Relaxed structures from a DFT study of CpH adsorbed on Co/Si-terminated CoSi2(110)

They can include metastable forms and reference structures, such as a clean host or a free molecule. Learned potentials proposed many of the starting structures, and made any amorphous part.

A slab (C5Co30H6Si60), relaxed in rev-vdW-DF2 with the first 54 atoms held:
101
Lattice="11.3475 0 0 -3.7825 10.6985 0 0 0 25" pbc="T T F"
Co 0 0 6
Si 6.935 0.446 6
Si 9.456 1.337 6
Co 5.043 1.783 6
Si 0.63 2.229 6
Si 3.152 3.12 6
Co -1.261 3.566 6
Si 5.674 4.012 6
Si 8.195 4.904 6
Co 3.783 5.349 6
Si -0.63 5.795 6
Si 1.891 6.687 6
Co -2.522 7.132 6
Si 4.413 7.578 6
Si 6.935 8.47 6
Co 2.522 8.915 6
Si -1.891 9.361 6
Si 0.63 10.253 6
Si 1.261 0.446 7.891
Co 8.195 0.892 7.891
Si 3.783 1.337 7.891
Si 6.304 2.229 7.891
Co 1.891 2.675 7.891
Si 8.826 3.12 7.891
Si 0 4.012 7.891
Co 6.935 4.458 7.891
Si 2.522 4.904 7.891
Si 5.043 5.795 7.891
Co 0.63 6.241 7.891
Si 7.565 6.687 7.891
Si -1.261 7.578 7.891
Co 5.674 8.024 7.891
Si 1.261 8.47 7.891
Si 3.782 9.361 7.891
Co -0.63 9.807 7.891
Si 6.304 10.253 7.891
Co 0 0 9.783
Si 6.935 0.446 9.783
Si 9.456 1.337 9.783
Co 5.043 1.783 9.783
Si 0.63 2.229 9.783
Si 3.152 3.12 9.783
Co -1.261 3.566 9.783
Si 5.674 4.012 9.783
Si 8.195 4.904 9.783
Co 3.783 5.349 9.783
Si -0.63 5.795 9.783
Si 1.891 6.687 9.783
Co -2.522 7.132 9.783
Si 4.413 7.578 9.783
Si 6.935 8.47 9.783
Co 2.522 8.915 9.783
Si -1.891 9.361 9.783
Si 0.63 10.253 9.783
Co 8.171 0.876 11.587
Co 1.923 2.688 11.589
Si 7.528 6.703 11.644
Si -1.247 7.612 11.642
Co 5.659 8.051 11.632
Co -0.638 9.828 11.624
Si 1.251 0.467 11.676
Si 3.798 1.347 11.703
Si 6.299 2.202 11.695
Si -0.001 3.959 11.747
Si 2.547 4.898 11.697
Si 5.055 5.811 11.68
Si 1.248 8.478 11.683
Si 3.746 9.359 11.71
Si 6.301 10.279 11.676
Si 8.867 3.075 11.75
Co 6.98 4.447 11.752
Co 0.6 6.21 11.75
Co -2.548 7.211 13.411
Si 5.589 3.953 13.46
Si 1.989 6.725 13.45
Si 4.445 7.602 13.542
Si 6.944 8.579 13.52
Si -1.958 9.445 13.537
Si 0.56 10.208 13.546
Co -0.049 0.15 13.561
Si 6.963 0.458 13.578
Si 9.261 1.187 13.574
Co 5.04 1.745 13.568
Si 0.878 2.243 13.567
Si 3.14 3.108 13.588
Si 8.302 4.902 13.577
Co 3.816 5.363 13.563
Si -0.709 5.728 13.577
Co 2.49 8.928 13.577
Co -1.15 3.259 13.686
C 8.42 4.65 15.524
C -0.642 5.466 15.523
C 9.376 3.478 15.62
C -0.639 3.953 15.619
H 8.935 6.817 15.761
H 9.068 2.52 16.04
H 0.206 3.406 16.037
H 7.462 4.522 16.043
H 0.181 5.975 16.041
C -2.053 5.811 16.056
H -2.037 5.765 17.163

A slab (C5Co30H6Si60), relaxed in rev-vdW-DF2 with the first 54 atoms held:
101
Lattice="11.3475 0 0 -3.7825 10.6985 0 0 0 25" pbc="T T F"
Co 0 0 6
Si 6.935 0.446 6
Si 9.456 1.337 6
Co 5.043 1.783 6
Si 0.63 2.229 6
Si 3.152 3.12 6
Co -1.261 3.566 6
Si 5.674 4.012 6
Si 8.195 4.904 6
Co 3.783 5.349 6
Si -0.63 5.795 6
Si 1.891 6.687 6
Co -2.522 7.132 6
Si 4.413 7.578 6
Si 6.935 8.47 6
Co 2.522 8.915 6
Si -1.891 9.361 6
Si 0.63 10.253 6
Si 1.261 0.446 7.891
Co 8.195 0.892 7.891
Si 3.783 1.337 7.891
Si 6.304 2.229 7.891
Co 1.891 2.675 7.891
Si 8.826 3.12 7.891
Si 0 4.012 7.891
Co 6.935 4.458 7.891
Si 2.522 4.904 7.891
Si 5.043 5.795 7.891
Co 0.63 6.241 7.891
Si 7.565 6.687 7.891
Si -1.261 7.578 7.891
Co 5.674 8.024 7.891
Si 1.261 8.47 7.891
Si 3.782 9.361 7.891
Co -0.63 9.807 7.891
Si 6.304 10.253 7.891
Co 0 0 9.783
Si 6.935 0.446 9.783
Si 9.456 1.337 9.783
Co 5.043 1.783 9.783
Si 0.63 2.229 9.783
Si 3.152 3.12 9.783
Co -1.261 3.566 9.783
Si 5.674 4.012 9.783
Si 8.195 4.904 9.783
Co 3.783 5.349 9.783
Si -0.63 5.795 9.783
Si 1.891 6.687 9.783
Co -2.522 7.132 9.783
Si 4.413 7.578 9.783
Si 6.935 8.47 9.783
Co 2.522 8.915 9.783
Si -1.891 9.361 9.783
Si 0.63 10.253 9.783
Si -1.112 7.623 11.414
Co 8.201 0.905 11.588
Si 2.454 4.865 11.556
Co -0.654 9.803 11.642
Si 1.241 0.43 11.697
Si 3.79 1.314 11.68
Si 6.315 2.237 11.715
Co 1.896 2.652 11.65
Si 8.821 3.136 11.721
Si -0.005 4.013 11.69
Si 4.991 5.784 11.746
Co 0.647 6.256 11.688
Si 7.605 6.698 11.692
Si 1.287 8.511 11.697
Si 3.791 9.376 11.727
Si 6.292 10.251 11.7
Co 6.917 4.475 11.756
Co 5.677 8.012 11.765
Co -2.057 7.281 13.264
Co 3.469 5.25 13.421
Co 11.315 0.002 13.544
Si 9.453 1.352 13.55
Co 5.087 1.603 13.547
Si 0.612 2.21 13.511
Si 5.499 3.996 13.549
Si 8.313 5.141 13.542
Si 7.128 0.531 13.6
Si 3.204 2.956 13.584
Co -1.231 3.564 13.555
Si 1.825 6.888 13.636
Si 4.272 7.498 13.556
Si 7.183 8.337 13.554
Co 2.427 9.116 13.573
Si 0.411 10.19 13.644
Si -0.502 5.686 13.71
Si -1.906 9.509 13.714
C 7.255 5.717 15.079
C 6.732 7.222 15.085
C 6.007 4.821 15.251
C 5.196 7.156 15.254
H 3.886 5.391 15.679
C 4.924 5.753 15.841
H 6.22 3.979 15.93
H 7.926 5.597 15.947
H 4.845 7.947 15.937
H 7.185 7.728 15.955
H 5.052 5.797 16.939

A slab (C5Co30H6Si60), relaxed in rev-vdW-DF2 with the first 54 atoms held:
101
Lattice="11.3475 0 0 -3.7825 10.6985 0 0 0 25" pbc="T T F"
Co 0 0 6
Si 6.935 0.446 6
Si 9.456 1.337 6
Co 5.043 1.783 6
Si 0.63 2.229 6
Si 3.152 3.12 6
Co -1.261 3.566 6
Si 5.674 4.012 6
Si 8.195 4.904 6
Co 3.783 5.349 6
Si -0.63 5.795 6
Si 1.891 6.687 6
Co -2.522 7.132 6
Si 4.413 7.578 6
Si 6.935 8.47 6
Co 2.522 8.915 6
Si -1.891 9.361 6
Si 0.63 10.253 6
Si 1.261 0.446 7.891
Co 8.195 0.892 7.891
Si 3.783 1.337 7.891
Si 6.304 2.229 7.891
Co 1.891 2.675 7.891
Si 8.826 3.12 7.891
Si 0 4.012 7.891
Co 6.935 4.458 7.891
Si 2.522 4.904 7.891
Si 5.043 5.795 7.891
Co 0.63 6.241 7.891
Si 7.565 6.687 7.891
Si -1.261 7.578 7.891
Co 5.674 8.024 7.891
Si 1.261 8.47 7.891
Si 3.782 9.361 7.891
Co -0.63 9.807 7.891
Si 6.304 10.253 7.891
Co 0 0 9.783
Si 6.935 0.446 9.783
Si 9.456 1.337 9.783
Co 5.043 1.783 9.783
Si 0.63 2.229 9.783
Si 3.152 3.12 9.783
Co -1.261 3.566 9.783
Si 5.674 4.012 9.783
Si 8.195 4.904 9.783
Co 3.783 5.349 9.783
Si -0.63 5.795 9.783
Si 1.891 6.687 9.783
Co -2.522 7.132 9.783
Si 4.413 7.578 9.783
Si 6.935 8.47 9.783
Co 2.522 8.915 9.783
Si -1.891 9.361 9.783
Si 0.63 10.253 9.783
Si 2.373 4.858 11.413
Co 8.19 0.877 11.587
Co 1.916 2.678 11.643
Si -1.194 7.614 11.556
Si 1.253 0.47 11.679
Si 3.802 1.352 11.695
Si 6.317 2.231 11.699
Si 8.817 3.106 11.727
Si -0.026 3.969 11.698
Si 5.003 5.782 11.692
Co 0.614 6.225 11.688
Si 7.617 6.697 11.745
Si 1.267 8.466 11.689
Si 3.788 9.344 11.719
Co -0.635 9.828 11.655
Si 6.293 10.243 11.715
Co 6.932 4.469 11.764
Co 5.691 8.004 11.756
Co 3.317 5.197 13.265
Co -2.207 7.231 13.422
Co -0.044 0.177 13.547
Si 6.938 0.429 13.549
Co 5.076 1.778 13.543
Si 4.294 7.337 13.541
Si 0.656 10.271 13.506
Si 9.263 1.252 13.6
Si 0.85 2.29 13.644
Co -1.166 3.366 13.574
Si 5.425 4.142 13.553
Si 8.334 4.984 13.557
Si -0.564 5.593 13.637
Si 7.106 8.481 13.55
Co 2.493 8.916 13.554
Si -1.95 9.523 13.579
Si 3.167 2.969 13.714
Si 1.764 6.794 13.709
C 5.874 5.255 15.084
C 5.35 6.759 15.078
C 7.41 5.323 15.254
C 6.597 7.655 15.251
H 8.716 7.087 15.685
C 7.678 6.725 15.845
H 7.763 4.531 15.935
H 4.679 6.878 15.947
H 6.383 8.498 15.929
H 5.422 4.749 15.954
H 7.543 6.679 16.942

A slab (C5Co30H6Si60), relaxed in rev-vdW-DF2 with the first 54 atoms held:
101
Lattice="11.3475 0 0 -3.7825 10.6985 0 0 0 25" pbc="T T F"
Co 0 0 6
Si 6.935 0.446 6
Si 9.456 1.337 6
Co 5.043 1.783 6
Si 0.63 2.229 6
Si 3.152 3.12 6
Co -1.261 3.566 6
Si 5.674 4.012 6
Si 8.195 4.904 6
Co 3.783 5.349 6
Si -0.63 5.795 6
Si 1.891 6.687 6
Co -2.522 7.132 6
Si 4.413 7.578 6
Si 6.935 8.47 6
Co 2.522 8.915 6
Si -1.891 9.361 6
Si 0.63 10.253 6
Si 1.261 0.446 7.891
Co 8.195 0.892 7.891
Si 3.783 1.337 7.891
Si 6.304 2.229 7.891
Co 1.891 2.675 7.891
Si 8.826 3.12 7.891
Si 0 4.012 7.891
Co 6.935 4.458 7.891
Si 2.522 4.904 7.891
Si 5.043 5.795 7.891
Co 0.63 6.241 7.891
Si 7.565 6.687 7.891
Si -1.261 7.578 7.891
Co 5.674 8.024 7.891
Si 1.261 8.47 7.891
Si 3.782 9.361 7.891
Co -0.63 9.807 7.891
Si 6.304 10.253 7.891
Co 0 0 9.783
Si 6.935 0.446 9.783
Si 9.456 1.337 9.783
Co 5.043 1.783 9.783
Si 0.63 2.229 9.783
Si 3.152 3.12 9.783
Co -1.261 3.566 9.783
Si 5.674 4.012 9.783
Si 8.195 4.904 9.783
Co 3.783 5.349 9.783
Si -0.63 5.795 9.783
Si 1.891 6.687 9.783
Co -2.522 7.132 9.783
Si 4.413 7.578 9.783
Si 6.935 8.47 9.783
Co 2.522 8.915 9.783
Si -1.891 9.361 9.783
Si 0.63 10.253 9.783
Si 1.275 0.479 11.642
Co 8.181 0.917 11.631
Co 1.885 2.694 11.624
Co 6.91 4.44 11.586
Co 0.663 6.253 11.588
Si 6.268 10.268 11.644
Si 3.771 1.344 11.684
Si 6.268 2.225 11.71
Si 8.823 3.144 11.675
Si -0.009 4.032 11.675
Si 2.538 4.912 11.703
Si 5.039 5.768 11.695
Si 7.606 6.639 11.749
Si -1.261 7.524 11.745
Si 1.286 8.463 11.697
Si 3.794 9.376 11.68
Co 5.72 8.013 11.753
Co -0.661 9.775 11.751
Co -0.025 0.075 13.411
Si 6.968 0.468 13.542
Si 9.467 1.444 13.52
Si 0.564 2.309 13.536
Si 3.082 3.074 13.546
Si 4.329 7.517 13.46
Si 0.728 10.289 13.451
Co 5.012 1.794 13.578
Co -1.309 3.714 13.559
Si 5.702 4.022 13.578
Si 8 4.748 13.573
Co 3.78 5.31 13.568
Si -0.38 5.805 13.566
Si 1.88 6.672 13.589
Si 7.043 8.464 13.578
Co 2.557 8.928 13.564
Si -1.969 9.29 13.578
Co -2.408 6.818 13.682
C 7.163 8.203 15.524
C -1.898 9.017 15.523
C 8.119 7.029 15.615
C -1.896 7.503 15.614
H 7.681 10.367 15.773
H 7.811 6.071 16.035
H -1.052 6.955 16.033
H 6.206 8.073 16.043
H -1.074 9.522 16.043
C -3.308 9.36 16.062
H -3.288 9.305 17.168

A slab (C5Co30H6Si60), relaxed in rev-vdW-DF2 with the first 54 atoms held:
101
Lattice="11.3475 0 0 -3.7825 10.6985 0 0 0 25" pbc="T T F"
Co 0 0 6
Si 6.935 0.446 6
Si 9.456 1.337 6
Co 5.043 1.783 6
Si 0.63 2.229 6
Si 3.152 3.12 6
Co -1.261 3.566 6
Si 5.674 4.012 6
Si 8.195 4.904 6
Co 3.783 5.349 6
Si -0.63 5.795 6
Si 1.891 6.687 6
Co -2.522 7.132 6
Si 4.413 7.578 6
Si 6.935 8.47 6
Co 2.522 8.915 6
Si -1.891 9.361 6
Si 0.63 10.253 6
Si 1.261 0.446 7.891
Co 8.195 0.892 7.891
Si 3.783 1.337 7.891
Si 6.304 2.229 7.891
Co 1.891 2.675 7.891
Si 8.826 3.12 7.891
Si 0 4.012 7.891
Co 6.935 4.458 7.891
Si 2.522 4.904 7.891
Si 5.043 5.795 7.891
Co 0.63 6.241 7.891
Si 7.565 6.687 7.891
Si -1.261 7.578 7.891
Co 5.674 8.024 7.891
Si 1.261 8.47 7.891
Si 3.782 9.361 7.891
Co -0.63 9.807 7.891
Si 6.304 10.253 7.891
Co 0 0 9.783
Si 6.935 0.446 9.783
Si 9.456 1.337 9.783
Co 5.043 1.783 9.783
Si 0.63 2.229 9.783
Si 3.152 3.12 9.783
Co -1.261 3.566 9.783
Si 5.674 4.012 9.783
Si 8.195 4.904 9.783
Co 3.783 5.349 9.783
Si -0.63 5.795 9.783
Si 1.891 6.687 9.783
Co -2.522 7.132 9.783
Si 4.413 7.578 9.783
Si 6.935 8.47 9.783
Co 2.522 8.915 9.783
Si -1.891 9.361 9.783
Si 0.63 10.253 9.783
Si 6.155 10.209 11.414
Si 6.371 2.267 11.556
Co 0.625 6.226 11.588
Co 5.699 8.028 11.643
Si 1.221 0.432 11.692
Co 8.178 0.876 11.687
Si 3.835 1.346 11.746
Si 8.831 3.118 11.69
Si 0.006 3.995 11.72
Co 6.93 4.479 11.652
Si 2.511 4.893 11.714
Si 5.036 5.819 11.679
Si 7.585 6.702 11.696
Si -1.247 7.579 11.7
Si 1.253 8.454 11.726
Si 3.756 9.319 11.698
Co 1.909 2.655 11.756
Co -0.632 9.817 11.764
Co 7.103 10.544 13.264
Co 5.358 1.881 13.422
Si 0.513 1.987 13.542
Si 8.219 4.92 13.507
Co 3.739 5.527 13.546
Si -0.626 5.778 13.549
Co -2.488 7.126 13.543
Si 7.002 0.242 13.636
Si 3.326 3.135 13.55
Co 10.059 3.565 13.554
Si 5.619 4.174 13.58
Si 1.699 6.6 13.6
Si 4.633 7.639 13.643
Co 2.617 8.713 13.572
Si -2.138 9.49 13.553
Si 0.772 10.33 13.556
Si 9.331 1.442 13.708
Si 6.951 8.318 13.715
C 1.571 1.41 15.079
C -1.687 10.604 15.084
C 2.819 2.307 15.251
C -0.152 10.672 15.254
H 4.939 1.738 15.676
C 3.902 1.376 15.841
H 0.901 1.529 15.947
H 2.604 3.148 15.932
H 0.2 9.881 15.938
H -2.14 10.099 15.955
H 3.776 1.333 16.94
